Relaxed structures: amorphous SiO2/HfO2 with an oxide layer of 75% Cs and 25% P

Each slab has the added oxide between SiO2 below and HfO2 above. Learned potentials melted, quenched and relaxed it. DFT then relaxed only its middle, for up to 12 steps.

A slab (Cs6Hf24O104P2Si24), relaxed in r2SCAN:
160
Lattice="10.5 0 0 0 10.5 0 0 0 31" pbc="T T F"
O 4.413 2.258 5.497
O 3.94 5.146 5.547
O 2.058 3.404 5.685
O 4.41 7.723 5.801
O 5.436 10.142 5.888
O 2.868 0.084 5.957
Si 3.628 3.621 6.031
O 1.858 6.798 5.956
O 9.622 7.086 6.005
Si 4.308 0.776 6.245
O 0.536 1.276 6.194
O 7.02 7.79 6.162
Si 3.434 6.524 6.283
O 0.703 9.109 6.375
O 10.113 3.799 6.526
Si 5.616 8.594 6.452
Si 0.883 2.815 6.615
O 7.891 5.193 6.635
Si 0.564 7.515 6.633
Si 1.424 10.497 6.694
Si 8.194 6.815 6.756
O 8.135 2.381 7.347
Si 8.693 3.921 7.3
O 3.928 3.719 7.619
O 4.317 1.161 7.837
O 3.536 6.479 7.893
O 1.507 2.741 8.131
O 5.439 8.671 8.069
O 0.491 7.145 8.229
O 1.609 0.13 8.316
O 8.406 7.182 8.337
O 6.822 0.281 8.365
Si 7.302 1.797 8.631
Si 4.563 2.6 8.574
O 6.127 2.892 8.672
O 8.848 4.271 8.86
Si 1.221 1.483 9.118
Si 6.03 9.64 9.219
O 10.133 1.558 9.322
Si 9.74 7.282 9.275
Si 3.645 6.535 9.482
O 5.229 6.563 9.954
O 9.839 8.735 9.987
O 4.102 2.63 10.087
O 2.768 7.772 10.12
O 7.817 1.719 10.179
O 3.043 5.214 10.203
O 7.075 8.921 10.222
O 4.823 10.147 10.189
Si 8.797 4.682 10.403
O 9.672 6.088 10.414
O 1.864 1.56 10.597
Si 9.339 1.8 10.704
O 7.285 5 10.912
O 9.471 3.384 11.208
Si 3.172 2.214 11.322
Si 6.008 5.963 11.267
Si 9.967 9.35 11.494
O 9.82 0.503 11.599
Si 2.361 7.97 11.701
Si 3.242 5.096 11.832
Si 7.094 8.701 11.834
Si 4.561 10.119 11.806
O 0.904 8.71 11.98
O 2.804 3.558 12.144
O 4.856 5.218 12.142
O 6.611 7.19 12.146
O 3.938 1.074 12.204
O 8.642 8.856 12.324
O 3.503 8.979 12.27
O 2.463 6.463 12.371
O 6.022 9.766 12.474
Cs 9.981 5.741 13.828
O 1.925 4.282 14.744
O 8.364 3.026 15.236
Cs 8.265 10.457 15.601
Cs 5.778 6.559 15.656
Cs 0.794 1.864 15.785
O 9.591 8.011 15.808
P 2.076 5.052 16.046
O 3.11 6.116 15.999
O 8.418 5.375 16.201
O 0.686 5.67 16.392
P 8.282 3.861 16.494
Cs 4.816 1.684 16.655
O 6.211 9.198 16.653
O 2.407 3.982 17.18
Hf 9.662 6.838 17.223
O 6.937 3.639 17.267
Cs 2.769 8.762 17.32
O 9.443 3.483 17.465
O 5.081 7.312 18.463
Hf 6.288 8.926 18.52
O 0.391 7.773 18.585
O 8.28 7.922 18.574
O 0.699 0.081 18.752
O 4.806 10.273 18.821
O 8.02 10.48 18.885
O 0.973 5.338 19.026
O 8.178 5.424 18.965
O 4.582 4.713 19.113
Hf 2.623 4.031 19.258
Hf 6.52 4.054 19.306
Hf 9.716 9.317 19.301
Hf 9.818 4.15 19.423
O 3.101 2.092 19.578
O 5.979 2.217 19.861
O 0.801 2.931 19.93
O 8.304 3.015 20.069
O 2.847 7.607 20.234
Hf 4.608 6.619 20.276
Hf 4.509 0.836 20.403
Hf 1.218 1.055 20.391
Hf 7.8 1.146 20.506
Hf 1.082 6.779 20.464
Hf 8.046 6.789 20.546
O 6.347 7.808 20.565
O 9.771 7.992 20.843
O 9.761 0.248 20.91
O 6.406 5.26 20.941
O 2.729 5.166 20.956
O 9.781 5.374 21.021
O 2.766 10.448 21.023
O 6.29 10.473 21.062
O 1.035 1.218 22.628
O 4.536 1.216 22.625
O 8.037 1.216 22.625
O 1.035 6.469 22.635
O 4.535 6.467 22.63
O 8.04 6.465 22.633
O 1.038 3.943 22.828
O 4.536 3.942 22.826
O 8.039 3.941 22.825
O 1.038 9.191 22.825
O 4.538 9.19 22.822
O 8.042 9.189 22.825
Hf 2.787 5.057 23.118
Hf 6.289 5.054 23.116
Hf 9.788 5.057 23.119
Hf 2.788 10.305 23.11
Hf 6.29 10.304 23.11
Hf 9.789 10.305 23.112
Hf 1.037 2.469 24.213
Hf 4.537 2.467 24.211
Hf 8.038 2.467 24.211
Hf 1.038 7.721 24.218
Hf 4.538 7.72 24.214
Hf 8.04 7.719 24.216
O 2.79 1.174 24.581
O 6.288 1.175 24.579
O 9.785 1.173 24.584
O 2.786 3.615 24.641
O 6.288 3.615 24.639
O 9.788 3.614 24.641
O 2.793 6.426 24.59
O 6.285 6.426 24.585
O 9.786 6.424 24.593
O 2.787 8.867 24.638
O 6.29 8.867 24.637
O 9.79 8.866 24.641

A slab (Cs6Hf24O104P2Si24), relaxed in r2SCAN:
160
Lattice="10.5 0 0 0 10.5 0 0 0 31" pbc="T T F"
O 0.461 9.756 5.441
O 0.655 1.933 5.547
O 9.621 7.134 5.637
O 3.019 0.403 5.874
O 9.746 4.379 5.941
Si 1.363 0.512 6.051
Si 9.87 8.713 6.135
O 8.379 9.39 6.125
Si 10.28 2.947 6.532
Si 9.252 5.818 6.584
O 5.738 10.232 6.554
Si 4.124 10.233 6.932
O 7.651 5.815 6.99
O 3.642 8.702 6.992
O 8.962 2.128 7.07
O 4.944 6.432 7.068
Si 7.14 9.61 7.182
O 2.16 6.698 7.531
O 0.056 8.493 7.588
O 1.25 0.537 7.667
Si 3.674 7.267 7.703
O 0.745 3.134 7.847
Si 6.43 6.566 7.782
O 6.796 8.162 7.845
O 10.139 5.967 7.941
Si 0.728 7.141 8.183
O 7.773 0.113 8.295
O 4.055 0.388 8.425
Si 8.644 1.46 8.521
Si 0.999 1.764 8.704
O 10.07 1.311 9.348
O 6.143 5.999 9.304
O 3.961 7.389 9.298
O 7.809 2.546 9.371
O 2.323 2.04 9.594
O 0.927 7.487 9.748
Si 3.33 0.742 9.802
Si 4.905 6.485 10.318
O 2.239 10.232 10.47
O 8.789 4.745 10.579
O 4.524 0.992 10.848
Si 8.066 3.29 10.779
O 4.619 5.035 11.061
Si 1.294 7.314 11.332
O 8.029 7.206 11.374
O 5.439 7.529 11.427
O 6.616 3.361 11.466
O 9.073 2.414 11.677
Si 8.968 5.934 11.685
O 2.606 6.559 11.682
Cs 1.556 3.898 11.922
O 10.482 6.432 11.893
Si 1.665 10.273 12.007
Si 5.315 4.033 12.122
Si 6.798 7.839 12.235
O 1.211 8.74 12.229
O 0.377 0.691 12.402
Si 4.363 1.242 12.443
O 6.974 9.405 12.422
O 4.235 2.878 12.568
O 2.944 0.465 12.855
Si 9.577 1.553 12.937
O 8.464 5.219 13.066
O 5.608 0.848 13.35
O 5.816 4.732 13.5
O 8.369 0.712 13.555
O 6.782 7.105 13.699
Si 6.931 10.4 13.734
O 10.106 2.654 14.001
Si 7.159 5.549 13.971
Cs 1.526 6.643 14.893
O 6.802 9.76 15.138
O 1.448 3.795 15.208
P 0.222 2.961 15.459
O 7.425 5.174 15.495
Cs 3.262 0.998 16.077
O 0.447 1.649 16.132
O 9.582 3.776 16.16
O 9.606 6.501 16.243
Cs 9.529 9.616 16.279
Si 8.781 5.197 16.541
Cs 5.051 4.319 16.91
O 6.052 1.841 17.152
Cs 6.413 7.811 17.176
O 8.043 5.031 17.97
O 4.962 10.289 18.103
O 7.544 0.016 18.169
P 6.186 0.756 18.153
O 6.075 1.204 19.691
O 2.819 3.726 19.849
O 9.852 3.722 19.845
O 2.696 8.962 19.812
O 9.818 8.96 19.791
O 2.696 0.936 19.902
O 6.189 3.83 19.887
O 2.78 6.188 19.893
O 9.879 6.185 19.897
O 6.089 6.324 19.858
O 9.845 0.932 19.954
Hf 8.083 4.907 20.018
O 6.294 9.136 20.063
Hf 4.399 10.104 20.201
Hf 8.154 10.111 20.212
Hf 1.041 4.884 20.283
Hf 1.016 10.154 20.325
Hf 4.502 4.944 20.376
Hf 2.784 2.309 21.389
Hf 9.773 2.346 21.379
Hf 6.264 2.406 21.406
Hf 9.774 7.522 21.378
Hf 2.74 7.56 21.388
Hf 6.286 7.599 21.406
O 8.027 3.443 21.545
O 4.45 8.661 21.639
O 1.047 3.439 21.689
O 1.004 8.69 21.706
O 8.104 8.673 21.662
O 4.545 0.918 21.8
O 7.93 0.927 21.776
O 4.511 3.462 21.765
O 8.004 6.158 21.754
O 1.043 0.921 21.898
O 1.043 6.145 21.872
O 4.492 6.182 21.922
O 2.762 2.065 23.532
O 6.264 2.066 23.533
O 9.765 2.064 23.535
O 2.765 7.316 23.53
O 6.268 7.317 23.53
O 9.768 7.317 23.529
O 2.765 4.789 23.728
O 6.263 4.788 23.727
O 9.762 4.789 23.729
O 2.764 10.038 23.726
O 6.267 10.04 23.727
O 9.764 10.037 23.729
Hf 1.014 0.652 24.017
Hf 4.515 0.653 24.015
Hf 8.016 0.654 24.018
Hf 1.014 5.902 24.013
Hf 4.514 5.904 24.014
Hf 8.012 5.902 24.015
Hf 2.764 3.316 25.117
Hf 6.262 3.316 25.117
Hf 9.763 3.316 25.119
Hf 2.764 8.566 25.115
Hf 6.265 8.567 25.115
Hf 9.764 8.564 25.116
O 1.014 2.021 25.49
O 4.514 2.02 25.487
O 8.015 2.022 25.49
O 1.014 4.462 25.54
O 4.514 4.462 25.542
O 8.011 4.462 25.543
O 1.014 7.271 25.484
O 4.517 7.272 25.485
O 8.015 7.271 25.486
O 1.015 9.712 25.543
O 4.514 9.712 25.539
O 8.014 9.713 25.544

A slab (Cs6Hf24O104P2Si24), relaxed in r2SCAN:
160
Lattice="10.5 0 0 0 10.5 0 0 0 31" pbc="T T F"
O 3.448 8.718 5.445
O 0.634 7.739 5.6
O 6.03 9.548 5.575
O 8.596 8.468 5.934
O 4.009 0.845 6.042
O 7.993 0.663 6.207
Si 2.166 7.961 6.171
Si 4.506 9.771 6.157
O 9.42 3.087 6.325
Si 7.485 9.611 6.348
O 9.349 5.873 6.417
O 2.666 6.396 6.397
O 3.148 3.468 6.509
Si 9.773 7.464 6.49
O 10.472 0.589 6.591
Si 9.185 1.55 6.885
Si 3.411 1.947 7.104
Si 9.834 4.478 7.13
Si 2.521 4.906 7.105
O 0.948 4.583 7.279
O 1.863 9.152 7.286
Si 1.078 0.036 7.647
O 2.069 1.305 7.762
O 4.611 9.432 7.754
O 7.209 9.273 7.911
O 10.144 7.732 8.066
O 4.399 2.02 8.402
O 8.902 1.745 8.485
O 3.348 5.159 8.463
O 9.188 4.302 8.619
Si 5.838 8.989 8.709
O 0.243 10.16 8.987
O 5.655 7.423 9.097
Si 10.396 8.625 9.401
Si 9.096 2.962 9.554
Si 3.971 1.99 9.967
Si 3.266 4.939 10.044
O 5.904 9.818 10.087
O 9.049 8.473 10.294
O 10.456 2.787 10.439
O 3.234 3.372 10.369
O 1.115 8.223 10.41
O 2.983 0.807 10.514
O 1.876 5.54 10.55
Si 5.765 6.689 10.531
O 7.89 3.017 10.648
O 7.208 5.973 10.616
O 4.551 5.65 10.74
O 5.31 1.898 10.851
O 9.821 5.655 11.209
Si 6.163 9.379 11.626
O 5.7 7.821 11.718
Si 0.849 5.579 11.782
Si 8.316 5.844 11.791
Si 8.889 8.621 11.909
Si 1.213 8.474 12.037
Si 2.554 0.701 12.102
Si 0.226 2.72 12.055
O 7.69 9.66 12.101
Si 7.844 3.046 12.299
O 1.172 1.472 12.392
Si 5.266 1.458 12.414
O 2.345 9.59 12.386
O 10.288 9.107 12.524
O 0.89 4.143 12.559
O 1.284 6.93 12.627
O 8.403 7.235 12.613
O 5.378 10.35 12.611
O 7.824 4.622 12.729
O 9.283 2.456 12.776
O 3.706 1.575 12.92
O 6.58 2.253 12.951
Cs 5.144 5.812 14.704
Cs 8.49 0.222 15.304
O 6.393 3.336 15.722
O 0.545 9.453 15.88
Cs 9.926 6.785 16.723
O 2.996 9.482 16.653
O 8.7 3.131 16.838
P 7.299 3.79 16.837
O 7.344 5.358 16.847
P 1.5 9.652 17.028
O 4.652 6.989 17.124
O 7.423 8.279 17.113
Cs 4.511 1.414 17.488
O 1.269 0.492 17.801
O 7.227 0.611 17.764
Hf 6.413 6.82 18.068
O 1.362 8.544 18.154
O 6.79 3.399 18.262
Hf 3.554 8.165 18.389
Cs 2.026 3.921 18.715
Hf 8.496 1.896 18.759
Hf 7.45 9.453 18.835
O 5.436 8.657 19.064
O 9.178 10.492 19.416
O 3.21 6.608 19.48
O 7.911 7.422 19.478
O 10.064 2.763 19.597
O 3.256 9.867 19.707
O 5.842 5.791 19.775
Hf 1.352 0.066 19.921
O 4.561 2.904 20.029
Hf 6.285 3.813 20.332
O 7.599 2.24 20.461
Cs 0.512 6.616 20.512
O 2.047 1.647 20.806
O 6.99 9.893 20.771
O 8.126 4.738 21.078
O 0.384 9.354 21.057
Hf 4.824 9.527 21.182
Hf 4.128 6.236 21.311
Hf 7.544 6.666 21.401
Hf 9.415 3.091 21.509
O 3.02 4.595 21.482
Hf 8.963 9.896 21.606
Hf 3.474 2.653 21.728
O 3.506 8.106 21.674
O 5.864 7.715 21.849
O 4.766 0.934 21.925
O 9.891 1.134 21.99
O 0.263 4.341 21.975
O 5.554 4.635 21.987
O 8.866 7.938 22.018
O 1.877 2.777 23.544
O 7.127 2.767 23.545
O 1.88 6.265 23.539
O 7.129 6.269 23.542
O 1.879 9.768 23.543
O 7.13 9.763 23.544
O 4.602 2.767 23.738
O 9.85 2.771 23.735
O 4.604 6.266 23.735
O 9.853 6.269 23.732
O 4.604 9.766 23.735
O 9.855 9.772 23.738
Hf 0.468 1.022 24.028
Hf 5.718 1.016 24.029
Hf 0.471 4.52 24.025
Hf 5.719 4.518 24.028
Hf 0.471 8.018 24.023
Hf 5.722 8.016 24.028
Hf 3.134 2.768 25.126
Hf 8.384 2.769 25.128
Hf 3.135 6.266 25.124
Hf 8.387 6.267 25.125
Hf 3.135 9.765 25.126
Hf 8.385 9.767 25.127
O 1.841 1.024 25.497
O 7.091 1.017 25.498
O 1.842 4.524 25.501
O 7.093 4.521 25.498
O 1.843 8.017 25.495
O 7.094 8.018 25.502
O 9.535 8.017 25.548
O 4.281 1.015 25.551
O 9.532 1.02 25.553
O 4.284 4.517 25.552
O 9.535 4.519 25.551
O 4.284 8.016 25.552

A slab (Cs6Hf24O104P2Si24), relaxed in r2SCAN:
160
Lattice="10.5 0 0 0 10.5 0 0 0 30" pbc="T T F"
O 6.463 9.793 5.135
O 0.962 0.732 5.189
O 8.982 10.395 5.196
O 3.79 0.089 5.417
O 9.45 2.54 5.437
O 8.366 7.775 5.373
O 7.145 3.904 5.516
O 9.337 5.275 5.746
Si 7.912 9.303 5.714
Si 9.97 1.032 5.796
O 4.889 5.607 5.819
O 4.597 8.189 5.864
Si 5.062 9.721 5.973
Si 2.286 0.317 6.053
O 4.737 3.018 6.059
Si 8.681 3.822 6.084
Si 5.747 4.28 6.251
Si 9.066 6.73 6.428
Si 4.341 6.861 6.724
O 0.046 7.358 6.758
O 1.889 9.407 6.765
O 2.49 1.681 6.926
O 2.732 6.909 7.07
Si 3.699 2.698 7.249
Si 1.471 7.931 7.322
O 7.829 9.237 7.348
O 9.979 0.842 7.412
O 5.452 10.163 7.512
O 8.748 3.639 7.704
O 8.011 6.479 7.688
O 3.157 4.156 7.789
O 6.177 4.528 7.802
O 5.326 6.929 8.034
O 0.675 4.201 8.428
Si 6.609 5.971 8.408
Si 6.807 9.943 8.403
O 4.516 2.015 8.468
O 7.689 0.765 8.815
Si 9.333 0.748 8.875
O 1.269 8.113 8.909
Si 9.754 3.66 8.966
Si 2.143 4.052 9.108
O 9.939 9.935 9.536
O 9.724 2.157 9.621
O 2.23 2.48 9.594
Si 3.528 1.532 9.721
O 6.555 9.034 9.672
O 3.471 10.397 9.814
O 6.772 5.92 9.977
Si 0.167 8.567 10.011
O 9.253 4.654 10.114
O 9.668 7.297 10.17
Cs 6.656 2.987 10.27
O 2.389 4.962 10.425
Si 9.519 5.959 11.069
O 4.04 1.634 11.29
Si 6.82 9.142 11.316
O 0.912 8.904 11.377
Si 4.084 10.441 11.381
Si 6.663 6.161 11.629
O 8.222 9.643 11.736
O 5.624 10.215 11.707
O 0.348 5.669 11.929
O 6.264 7.713 11.89
Si 1.971 5.506 11.959
O 8.27 6.051 12.068
O 2.575 6.998 12.182
O 5.771 5.08 12.291
O 3.193 9.596 12.385
Si 1.958 8.493 12.567
Cs 9.988 0.734 13.094
O 2.341 4.489 13.159
Cs 6.051 2.532 13.495
O 1.33 8.669 13.977
Si 2.15 4.01 14.768
Cs 4.699 7.005 14.786
O 0.705 3.261 14.941
Cs 9.285 7.617 14.9
O 3.39 2.998 15.134
O 7.864 10.271 15.068
O 2.185 5.327 15.717
O 6.066 4.364 15.829
Cs 1.883 0.136 16.029
O 6.285 1.48 16.071
P 7.616 0.706 16.202
O 8.764 1.805 16.169
O 8.862 4.97 16.293
Hf 4.846 2.95 16.584
Hf 9.921 3.393 16.566
O 2.475 7.758 17.036
Hf 7.134 5.068 17.315
O 6.252 6.785 17.56
O 7.62 10.499 17.576
O 1.086 3.749 17.652
O 3.942 4.384 17.697
Hf 2.2 5.639 17.74
O 4.373 9.353 17.682
O 4.305 1.667 17.985
P 3.358 8.313 18.145
O 0.397 6.488 18.29
O 10.268 0.025 18.379
O 6.361 3.505 18.426
O 9.245 3.339 18.606
O 3.871 7.021 18.812
O 2.558 9.17 19.205
O 7.822 5.628 19.359
O 7.883 8.233 19.408
Hf 8.545 10.171 19.351
Hf 4.275 0.262 19.451
Hf 6.035 7.094 19.511
Hf 0.67 3.487 19.625
Hf 4.217 3.587 19.591
O 2.534 1.3 19.698
O 2.406 4.513 19.662
Hf 9.513 6.866 19.665
Hf 1.066 10.459 19.841
Hf 7.731 3.273 19.925
O 7.763 1.381 19.971
O 5.29 5.175 20.249
O 5.306 8.9 20.188
O 0.067 1.695 20.341
O 5.155 1.854 20.331
O 10.326 8.772 20.266
O 10.295 5.101 20.359
O 3.789 3.448 21.904
O 9.041 3.46 21.883
O 3.791 6.946 21.897
O 9.043 6.958 21.881
O 3.788 10.458 21.897
O 9.041 10.464 21.883
O 1.067 3.458 22.096
O 6.314 3.458 22.087
O 1.069 6.961 22.088
O 6.315 6.956 22.077
O 1.066 10.46 22.093
O 6.312 10.46 22.081
Hf 5.194 1.708 22.383
Hf 10.451 1.71 22.375
Hf 5.197 5.206 22.382
Hf 10.452 5.21 22.371
Hf 5.198 8.706 22.374
Hf 10.453 8.71 22.372
Hf 2.532 3.455 23.488
Hf 7.786 3.461 23.468
Hf 2.534 6.955 23.482
Hf 7.785 6.96 23.463
Hf 2.534 10.456 23.484
Hf 7.782 10.461 23.466
O 9.072 1.714 23.84
O 9.073 5.214 23.835
O 3.825 8.701 23.845
O 9.073 8.711 23.833
O 1.382 1.707 23.912
O 3.825 1.7 23.861
O 6.633 1.71 23.902
O 1.381 5.21 23.908
O 3.824 5.205 23.856
O 6.634 5.213 23.902
O 1.383 8.708 23.909
O 6.634 8.71 23.896

A slab (Cs6Hf24O104P2Si24), relaxed in r2SCAN:
160
Lattice="10.5 0 0 0 10.5 0 0 0 31" pbc="T T F"
O 3.967 4.629 5.438
O 3.258 1.998 5.673
O 1.226 3.705 5.729
O 4.621 7.228 5.771
Si 2.859 3.557 6.033
O 6.643 5.344 6.101
Si 5.016 5.669 6.185
O 6.356 9.007 6.436
O 9.648 1.973 6.502
O 9.304 4.615 6.481
O 8.404 7.239 6.539
O 3.869 9.921 6.49
Si 10.417 3.417 6.712
Si 4.815 8.59 6.705
O 8.76 9.915 6.663
Si 3.644 0.997 6.92
Si 8.084 5.656 6.866
Si 7.81 8.662 7.068
Si 8.967 0.831 7.45
O 5.014 1.647 7.509
O 2.965 3.715 7.645
O 4.716 5.544 7.763
O 7.546 1.38 8.009
O 2.458 1.23 8.062
O 0.539 3.223 8.231
O 4.599 8.04 8.234
O 2.336 6.853 8.418
O 8.011 5.58 8.495
Si 2.073 2.758 8.597
O 9.85 0.458 8.745
Si 6.07 1.26 8.656
Si 3.93 6.607 8.661
O 7.625 8.585 8.701
O 5.637 10.237 9.024
O 10.43 6.488 9.218
O 0.984 8.976 9.31
Si 1.229 7.399 9.483
Si 9.039 5.82 9.699
Si 6.597 9.174 9.801
O 5.982 2.165 9.983
Si 0.111 10.206 10.007
O 2.583 3.137 10.074
O 4.102 6.079 10.173
O 9.297 4.379 10.386
O 0.864 1.036 10.643
O 5.767 8.073 10.648
O 8.32 6.747 10.789
O 7.37 10.035 10.936
O 1.834 7.146 10.991
O 9.969 9.478 11.308
Si 3.16 6.361 11.454
Si 6.024 2.462 11.566
Si 3.001 3.37 11.601
O 4.571 3.109 11.933
O 7.292 3.41 11.885
Si 8.846 3.904 11.864
Si 0.613 1.668 12.144
O 2.751 4.921 12.073
Si 5.602 7.753 12.228
O 9.914 2.78 12.268
Si 8.222 6.67 12.405
O 6.169 1.172 12.545
O 2.033 2.446 12.517
O 4.063 7.244 12.5
Si 7.038 10.286 12.509
O 6.596 6.584 12.742
O 8.869 5.218 12.854
O 8.787 7.98 13.031
O 5.936 9.145 13.018
Si 9.835 9.463 13.034
O 0.304 0.519 13.172
O 8.379 10.375 13.371
O 0.292 8.812 14.135
Cs 2.876 9.752 14.348
Cs 3.342 4.471 14.985
Cs 10.297 6.915 16.144
Cs 10.332 0.578 16.298
O 3.216 6.81 16.43
Cs 6.504 6.871 16.444
Cs 6.216 0.644 16.466
O 2.964 1.389 16.454
O 8.284 9.014 17.293
O 1.788 3.435 17.391
P 2.967 2.431 17.524
P 3.168 7.848 17.506
O 1.833 8.627 17.503
O 4.424 8.756 17.461
O 4.362 3.135 17.57
O 2.729 1.946 19.004
O 3.25 7.278 18.995
O 10.026 4.929 19.125
O 6.689 4.952 19.096
O 6.476 10.225 19.133
O 10.186 10.221 19.115
O 6.718 2.443 19.215
O 9.995 2.435 19.223
O 6.587 7.683 19.233
O 10.085 7.679 19.217
Hf 8.341 8.999 19.185
Hf 1.209 3.729 19.512
Hf 5.034 3.771 19.516
O 3.122 4.579 19.456
O 3.087 9.87 19.494
Hf 1.214 9.002 19.563
Hf 4.942 8.995 19.605
Hf 8.364 3.734 19.651
Hf 6.616 1.049 20.716
Hf 10.06 1.05 20.72
Hf 6.663 6.371 20.743
Hf 10.051 6.357 20.723
Hf 3.06 0.923 20.813
Hf 3.111 6.157 20.785
O 8.337 10.467 20.819
O 1.27 5.198 20.959
O 4.958 5.203 20.986
O 1.369 2.477 21.147
O 4.762 2.462 21.052
O 8.348 5.159 21.053
O 1.422 7.689 21.131
O 1.264 10.43 21.081
O 4.893 10.447 21.086
O 8.342 2.476 21.236
O 4.788 7.694 21.18
O 8.346 7.688 21.177
O 3.093 1.318 22.861
O 6.589 1.32 22.859
O 10.088 1.318 22.856
O 3.092 6.568 22.859
O 6.585 6.569 22.861
O 10.091 6.567 22.856
O 3.093 3.845 23.052
O 6.587 3.846 23.053
O 10.092 3.843 23.051
O 3.093 9.095 23.052
O 6.588 9.097 23.051
O 10.09 9.095 23.051
Hf 1.343 2.729 23.339
Hf 4.84 2.728 23.343
Hf 8.339 2.729 23.341
Hf 1.341 7.98 23.338
Hf 4.841 7.978 23.342
Hf 8.339 7.98 23.34
Hf 3.093 0.064 24.443
Hf 6.591 0.065 24.443
Hf 10.091 0.067 24.441
Hf 3.092 5.315 24.443
Hf 6.589 5.314 24.445
Hf 10.092 5.315 24.44
O 1.337 1.36 24.813
O 4.844 1.359 24.819
O 8.343 1.359 24.816
O 1.338 6.609 24.809
O 4.84 6.608 24.817
O 8.342 6.606 24.811
O 1.344 4.167 24.866
O 4.839 4.164 24.874
O 8.34 4.165 24.867
O 1.343 9.419 24.864
O 4.841 9.416 24.87
O 8.34 9.417 24.866

A slab (Cs6Hf24O104P2Si24), relaxed in r2SCAN:
160
Lattice="10.5 0 0 0 10.5 0 0 0 31" pbc="T T F"
O 2.502 4.258 5.349
O 5.231 5.897 5.571
O 10.445 3.09 5.767
Si 3.899 4.96 5.998
O 7.493 2.953 6.193
O 7.966 6.501 6.228
O 4.702 3.563 6.326
Si 1.437 3.488 6.362
Si 9.06 3.06 6.708
Si 6.396 6.218 6.715
O 0.376 6.528 6.74
O 2.119 2.193 7.026
O 3.147 6.063 6.971
Si 6.14 3.351 7.075
Si 9.309 6.097 7.11
O 9.16 4.525 7.352
O 5.918 7.503 7.571
O 9.197 1.808 7.741
O 1.319 4.409 7.722
O 6.425 4.864 7.652
Si 1.668 5.991 7.661
O 5.834 2.175 8.145
O 5.696 10.062 8.309
O 3.481 0.656 8.391
Si 2.323 1.757 8.578
O 9.209 6.753 8.559
Si 6.169 8.598 8.73
Si 5.029 0.92 8.809
O 7.749 8.847 8.921
O 0.892 1.212 9.1
O 1.892 6.64 9.141
Si 9.854 1.72 9.223
O 3.029 2.778 9.644
Si 8.883 7.936 9.609
O 9.687 3.193 9.959
O 5.25 8.354 10.035
O 9.247 0.574 10.2
O 10.083 8.762 10.264
O 5.173 0.618 10.467
Si 1.487 6.114 10.622
O 10.443 5.633 10.798
O 7.933 7.378 10.845
O 2.339 4.818 11.013
Si 5.037 9.573 11.09
Si 2.826 3.303 11.172
Si 9.647 4.264 11.193
O 5.552 5.855 11.443
Si 10.013 10.092 11.441
O 8.11 4.736 11.539
O 1.96 7.27 11.591
O 3.599 9.435 11.763
O 1.866 2.305 11.952
O 4.217 3.532 12.024
Si 7.611 8.335 12.138
O 6.278 9.298 12.138
O 1.008 9.624 12.121
Si 6.993 5.665 12.24
Si 2.272 8.669 12.301
O 10.081 1.001 12.425
O 8.825 9.344 12.431
O 10.196 3.591 12.549
Si 4.747 4.968 12.588
Cs 7.205 1.774 12.734
Si 0.545 2.199 12.963
O 7.386 7.024 13.111
O 6.197 4.678 13.373
O 3.688 5.751 13.507
O 2.636 8.236 13.837
O 0.899 2.092 14.483
Si 3.136 6.875 14.614
O 1.829 6.217 15.348
Cs 0.183 9.76 15.364
O 4.3 7.091 15.694
Cs 7.382 6.025 15.828
Cs 3.983 3.803 16.197
O 6.669 3.32 16.928
Si 1.475 6.69 16.93
Cs 0.504 3.144 17.129
O 10.414 6.393 17.148
O 2.215 8.133 17.093
O 8.176 9.868 17.532
O 5.897 8.609 17.706
Hf 4.1 7.405 17.762
O 2.448 5.795 17.909
O 5.274 5.829 17.965
P 7.537 3.37 18.146
O 8.524 4.543 18.143
O 8.051 7.432 18.227
P 7.348 8.775 18.21
O 8.286 2.036 18.299
Cs 5.154 0.872 18.421
Hf 9.539 6.177 19.063
Hf 8.923 0.464 19.521
O 2.88 1.878 19.525
O 6.662 3.604 19.466
O 0.691 7.185 19.522
O 7.295 9.365 19.668
O 3.182 9.584 19.707
O 0.254 4.638 19.818
O 0.026 9.723 19.793
O 10.495 1.753 19.858
O 3.575 4.348 19.918
Hf 5.341 5.331 19.899
O 3.888 6.963 19.876
Hf 2.029 5.701 20.165
Hf 1.709 0.464 20.251
O 6.455 6.651 20.733
O 9.016 7.057 20.843
O 7.98 1.26 20.955
O 5.191 1.752 21.298
Hf 3.511 2.812 21.291
Hf 0.14 3.18 21.329
Hf 0.14 8.242 21.286
Hf 3.521 8.452 21.291
Hf 6.886 2.787 21.49
Hf 7.238 8.258 21.455
O 1.946 7.065 21.64
O 1.765 1.761 21.793
O 8.8 3.876 21.805
O 1.825 4.322 21.807
O 5.378 4.287 21.803
O 5.38 9.129 21.816
O 8.931 9.384 21.894
O 1.808 9.587 21.855
O 0.093 3.024 23.5
O 3.59 3.024 23.501
O 7.092 3.027 23.5
O 0.094 8.275 23.502
O 3.592 8.275 23.503
O 7.095 8.276 23.503
O 0.097 0.3 23.696
O 3.596 0.3 23.697
O 7.097 0.302 23.694
O 0.099 5.552 23.697
O 3.597 5.551 23.697
O 7.098 5.553 23.694
Hf 1.847 4.436 23.986
Hf 5.347 4.438 23.984
Hf 8.847 4.438 23.984
Hf 1.846 9.687 23.988
Hf 5.346 9.688 23.986
Hf 8.846 9.688 23.987
Hf 0.097 1.773 25.084
Hf 3.597 1.774 25.085
Hf 7.098 1.774 25.083
Hf 0.099 7.023 25.087
Hf 3.599 7.021 25.087
Hf 7.099 7.023 25.086
O 1.848 0.625 25.511
O 5.349 0.626 25.51
O 8.847 0.626 25.51
O 1.843 3.066 25.459
O 5.344 3.068 25.456
O 8.844 3.068 25.456
O 1.85 5.875 25.512
O 5.35 5.876 25.51
O 8.848 5.876 25.51
O 1.844 8.316 25.462
O 5.345 8.317 25.458
O 8.847 8.317 25.46
